Relaxed crystal structures

Sr(SH)I (P21/m), relaxed in r2SCAN+rVV10:
{"group": "P2_1/m", "cell": {"a": 6.016, "b": 5.279, "c": 7.548, "beta": 113.2}, "sites": [["Sr", "2e", 0.8479, 0.25, 0.1612], ["S", "2e", 0.2875, 0.25, 0.051], ["H", "2e", 0.4148, 0.25, 0.2446], ["I", "2e", 0.8013, 0.25, 0.591]]}

NaSbI4 (P2/c), relaxed in r2SCAN+rVV10:
{"group": "P2/c", "cell": {"a": 7.11, "b": 8.678, "c": 7.689, "beta": 93.16}, "sites": [["Sb", "2e", 0, 0.1474, 0.25], ["Na", "2f", 0.5, 0.645, 0.25], ["I", "4g", 0.246, 0.8875, 0.4416], ["I", "4g", 0.2417, 0.3845, 0.4119]]}
